Relaxed structures: KNbO3/BaTiO3 on BaHf0.5Ti0.5O3(001)

Each layer is strained to the substrate's lattice, and an alloy is one ordered cell. In a superlattice, the layers' middles were held while the interfaces relaxed.

Bulk KNbO3, strained in its (001) plane, started from a⁻a⁻c⁻ tilts (KNbO3), relaxed in r2SCAN:
{"group": "P4/mmm", "cell": {"a": 4.086, "c": 3.964}, "sites": [["K", "1b", 0, 0, 0.5], ["Nb", "1c", 0.5, 0.5, 0], ["O", "1d", 0.5, 0.5, 0.5], ["O", "2f", 0, 0.5, 0]]}

Bulk BaTiO3, strained in its (001) plane, started from a⁻a⁻c⁻ tilts (BaTiO3), relaxed in r2SCAN:
{"group": "P4/mmm", "cell": {"a": 4.086, "c": 3.933}, "sites": [["Ba", "1d", 0.5, 0.5, 0.5], ["O", "1b", 0, 0, 0.5], ["O", "2f", 0, 0.5, 0], ["Ti", "1a", 0, 0, 0]]}

A superlattice of the two layers (11 Ba, 13 K, 13 Nb, 72 O and 11 Ti atoms), relaxed in r2SCAN:
120
Lattice="5.778 0 0 0 5.778 0 0 0 47.3963" pbc="T T T"
O 1.45 1.45 0.026
O 4.328 1.45 0.026
O 1.45 4.328 0.026
O 4.328 4.328 0.026
O 0 0 1.95
Ba 2.889 0 1.969
Ba 0 2.889 1.969
O 2.889 2.889 1.996
Ti 0 0 3.934
O 1.442 1.442 3.937
O 4.336 1.442 3.937
Ti 2.889 2.889 3.942
O 1.442 4.336 3.937
O 4.336 4.336 3.937
O 0 0 5.899
Ba 2.889 0 5.901
Ba 0 2.889 5.901
O 2.889 2.889 5.904
Ti 0 0 7.865
O 1.445 1.445 7.865
O 4.334 1.444 7.865
Ti 2.889 2.889 7.865
O 1.444 4.334 7.865
O 4.333 4.333 7.865
O 0 0 9.831
Ba 2.889 0 9.831
Ba 0 2.889 9.831
O 2.889 2.889 9.831
Ti 0 0 11.798
O 1.445 1.445 11.798
O 4.334 1.444 11.797
Ti 2.889 2.889 11.798
O 1.444 4.334 11.798
O 4.333 4.333 11.797
O 0 0 13.764
Ba 2.889 0 13.764
Ba 0 2.889 13.764
O 2.889 2.889 13.764
Ti 0 0 15.723
O 1.445 1.444 15.726
O 4.333 1.444 15.726
Ti 2.889 2.889 15.722
O 1.445 4.334 15.726
O 4.333 4.334 15.726
O 0 0 17.695
Ba 2.889 0 17.729
Ba 0 2.889 17.689
O 2.889 2.889 17.695
Ti 0 0 19.634
O 1.431 1.458 19.646
O 4.347 1.458 19.645
Ti 2.889 2.889 19.633
O 1.431 4.32 19.646
O 4.347 4.32 19.645
K 2.889 0 21.568
Ba 0 2.889 21.554
O 0 0 21.656
O 2.889 2.889 21.656
Nb 0 0 23.601
O 1.432 1.457 23.605
O 4.346 1.457 23.605
Nb 2.889 2.889 23.601
O 1.432 4.321 23.605
O 4.346 4.321 23.605
O 0 0 25.596
K 2.889 0 25.602
K 0 2.889 25.622
O 2.889 2.889 25.597
Nb 0 0 27.576
O 1.445 1.444 27.577
O 4.333 1.444 27.577
Nb 2.889 2.889 27.575
O 1.445 4.334 27.577
O 4.333 4.334 27.577
O 0 0 29.559
K 2.889 0 29.56
K 0 2.889 29.561
O 2.889 2.889 29.559
Nb 0 0 31.539
O 1.444 1.445 31.539
O 4.333 1.444 31.54
Nb 2.889 2.889 31.539
O 1.445 4.334 31.539
O 4.334 4.333 31.54
O 0 0 33.522
K 2.889 0 33.522
K 0 2.889 33.522
O 2.889 2.889 33.522
Nb 0 0 35.504
O 1.444 1.445 35.504
O 4.333 1.444 35.504
Nb 2.889 2.889 35.504
O 1.445 4.334 35.504
O 4.334 4.333 35.504
O 0 0 37.486
K 2.889 0 37.486
K 0 2.889 37.486
O 2.889 2.889 37.486
Nb 2.889 2.889 39.442
Nb 0 0 39.492
O 1.45 1.45 39.468
O 4.328 1.45 39.468
O 1.45 4.328 39.468
O 4.328 4.328 39.468
O 0 0 41.441
K 2.889 0 41.449
K 0 2.889 41.449
O 2.889 2.889 41.457
O 1.446 1.446 43.434
O 4.332 1.446 43.434
Nb 2.889 2.889 43.385
O 1.446 4.332 43.434
O 4.332 4.332 43.434
Nb 0 0 43.484
O 0 0 45.422
K 2.889 0 45.411
K 0 2.889 45.411
O 2.889 2.889 45.41
Nb 2.889 2.889 47.324
Ti 0 0 47.375
